Relaxed structures: Cmcm InBr(111) on P63/mmc MoTe2(0001)

2 cells of InBr(111) on 7 of MoTe2(0001), with [10-1] along [1-100]; the film is strained by −1.7% and −3.9% in the plane and +1.6% along its normal. The learned potential PET-MAD placed the film on the substrate, for up to three pairs of terminations. DFT then relaxed up to 6 Å on each side of the interface, with the rest of the substrate held and the rest of the film rigid, and the same atoms of each slab alone.

The interface (32 Br, 32 In, 28 Mo and 56 Te atoms), relaxed in r2SCAN+rVV10:
148
Lattice="0 6.1415 0 -12.4104 -3.0708 0 0 0 64" pbc="T T F"
Te -10.642 -2.047 6.626
Te -8.87 1.024 6.626
Te -5.324 1.024 6.626
Te -1.778 1.024 6.626
Te -7.097 4.094 6.626
Te -3.551 4.094 6.626
Te -0.005 4.094 6.626
Mo -8.872 -1.023 8.415
Mo -5.326 -1.023 8.415
Mo -10.644 2.048 8.415
Mo -7.099 2.048 8.415
Mo -3.553 2.048 8.415
Mo -0.007 2.048 8.415
Mo -1.78 5.119 8.415
Te -10.643 -2.047 10.209
Te -8.87 1.023 10.209
Te -5.325 1.024 10.209
Te -1.779 1.024 10.209
Te -7.098 4.094 10.209
Te -3.552 4.094 10.209
Te -0.006 4.094 10.209
Te -8.865 -1.024 13.687
Te -5.319 -1.024 13.687
Te -10.637 2.047 13.687
Te -7.092 2.047 13.687
Te -3.546 2.047 13.687
Te 0 2.047 13.687
Te -1.773 5.118 13.687
Mo -10.637 -2.047 15.482
Mo -8.865 1.024 15.482
Mo -5.319 1.024 15.482
Mo -1.773 1.024 15.482
Mo -7.092 4.094 15.482
Mo -3.546 4.094 15.482
Mo 0 4.094 15.482
Te -8.865 -1.024 17.278
Te -5.319 -1.024 17.278
Te -10.637 2.047 17.278
Te -7.092 2.047 17.278
Te -3.546 2.047 17.278
Te 0 2.047 17.278
Te -1.773 5.118 17.278
Te -10.637 -2.047 20.807
Te -8.865 1.024 20.807
Te -5.319 1.024 20.807
Te -1.773 1.024 20.807
Te -7.092 4.094 20.807
Te -3.546 4.094 20.807
Te 0 4.094 20.807
Mo -8.865 -1.024 22.602
Mo -5.319 -1.024 22.602
Mo -10.637 2.047 22.602
Mo -7.092 2.047 22.602
Mo -3.546 2.047 22.602
Mo 0 2.047 22.602
Mo -1.773 5.118 22.602
Te -10.637 -2.047 24.398
Te -8.865 1.024 24.398
Te -5.319 1.024 24.398
Te -1.773 1.024 24.398
Te -7.092 4.094 24.398
Te -3.546 4.094 24.398
Te 0 4.094 24.398
Te -12.399 -1.046 27.863
Te -8.852 -1.038 27.891
Te -5.317 -1.029 27.886
Te -10.626 2.029 27.884
Te -7.086 2.034 27.889
Te -3.544 2.041 27.891
Te -1.772 5.103 27.863
Mo -10.636 -2.058 29.675
Mo -8.853 1.009 29.688
Mo -5.32 1.012 29.686
Mo -1.753 1 29.66
Mo -7.078 4.076 29.682
Mo -3.537 4.104 29.676
Mo -0.009 4.068 29.656
Te -10.657 2.02 31.446
Te -3.52 2.042 31.441
Te -8.858 -1.046 31.469
Te -5.313 -1.031 31.481
Te -7.083 2.036 31.495
Te -0.002 2.032 31.464
Te -1.755 5.107 31.471
In -10.432 -0.34 34.548
In -4.334 0.976 34.592
Br -3.654 4.148 34.83
Br -9.838 2.845 34.9
Br -7.532 -0.288 35.315
Br -1.379 1.137 35.26
In -6.99 2.816 35.403
In -0.832 4.309 35.386
In -11.193 2.616 37.627
Br -10.626 -0.436 37.697
Br -4.425 1.079 37.729
In -4.991 4.117 37.65
Br -8.335 2.638 38.398
Br -2.119 4.175 38.353
In -7.72 -0.41 38.501
In -1.504 1.118 38.473
In -11.965 -0.444 40.733
In -5.76 1.091 40.733
Br -11.386 2.617 40.905
Br -5.181 4.153 40.905
Br -9.1 -0.438 41.527
Br -2.894 1.097 41.527
In -8.522 2.618 41.696
In -2.317 4.153 41.696
In -6.555 4.188 43.873
In -0.35 5.723 43.873
Br -12.181 -0.428 44.045
Br -5.976 1.108 44.045
Br -9.895 2.658 44.667
Br -3.689 4.194 44.667
In -9.317 -0.427 44.836
In -3.112 1.108 44.836
In -7.35 1.143 47.013
In -1.145 2.678 47.013
Br -6.771 4.204 47.185
Br -0.566 5.74 47.185
Br -10.69 -0.387 47.807
Br -4.484 1.149 47.807
In -10.112 2.67 47.976
In -3.907 4.205 47.976
In -8.145 -1.902 50.153
In -1.94 -0.366 50.153
Br -7.566 1.159 50.325
Br -1.36 2.695 50.325
Br -11.484 2.71 50.947
Br -5.279 4.245 50.947
In -10.907 -0.375 51.116
In -4.702 1.16 51.116
In -8.94 1.085 53.365
In -2.734 2.62 53.365
Br -8.347 -1.97 53.468
Br -2.142 -0.435 53.468
Br -12.248 -0.459 54.207
Br -6.043 1.077 54.207
In -11.689 2.615 54.287
In -5.484 4.15 54.287
In -9.615 -2.057 56.363
In -3.41 -0.522 56.363
Br -9.129 0.993 56.529
Br -2.924 2.528 56.529
Br -6.786 4.081 57.098
Br -0.581 5.616 57.098
In -6.238 1.119 57.371
In -0.033 2.655 57.371

The strained slab of Cmcm InBr(111) alone (32 Br and 32 In atoms), relaxed in r2SCAN+rVV10:
64
Lattice="0 6.1415 0 -12.4104 -3.0708 0 0 0 36" pbc="T T F"
In -10.452 -0.478 6.57
In -4.249 1.06 6.569
Br -9.867 2.676 6.835
Br -3.663 4.214 6.836
Br -7.551 -0.399 7.398
Br -1.346 1.141 7.399
In -7.068 2.691 7.573
In -0.863 4.229 7.57
Br -10.636 -0.463 9.715
Br -4.43 1.073 9.716
In -11.198 2.596 9.654
In -4.992 4.133 9.653
Br -8.342 2.607 10.45
Br -2.136 4.142 10.449
In -7.726 -0.459 10.564
In -1.521 1.076 10.563
In -11.974 -0.533 12.812
In -5.769 1.002 12.812
Br -11.395 2.528 12.984
Br -5.189 4.064 12.984
Br -9.108 -0.527 13.606
Br -2.903 1.008 13.606
In -8.531 2.529 13.775
In -2.326 4.064 13.775
In -6.564 4.099 15.952
In -0.359 5.634 15.952
Br -12.19 -0.517 16.124
Br -5.984 1.019 16.124
Br -9.903 2.569 16.746
Br -3.698 4.105 16.746
In -9.326 -0.516 16.915
In -3.121 1.02 16.915
In -7.359 1.054 19.092
In -1.153 2.59 19.092
Br -6.779 4.115 19.264
Br -0.574 5.651 19.264
Br -10.698 -0.476 19.886
Br -4.493 1.06 19.886
In -10.121 2.581 20.055
In -3.915 4.116 20.055
In -8.154 -1.991 22.232
In -1.948 -0.455 22.232
Br -7.574 1.071 22.404
Br -1.369 2.606 22.404
Br -11.493 2.621 23.026
Br -5.288 4.157 23.026
In -10.915 -0.464 23.195
In -4.71 1.071 23.195
In -8.948 0.996 25.444
In -2.743 2.531 25.444
Br -8.356 -2.059 25.547
Br -2.151 -0.524 25.547
Br -12.257 -0.547 26.286
Br -6.051 0.988 26.286
In -11.698 2.526 26.366
In -5.493 4.061 26.366
In -9.624 -2.146 28.442
In -3.418 -0.611 28.442
Br -9.138 0.904 28.608
Br -2.933 2.439 28.608
Br -6.795 3.992 29.177
Br -0.59 5.527 29.177
In -6.247 1.03 29.45
In -0.042 2.566 29.45
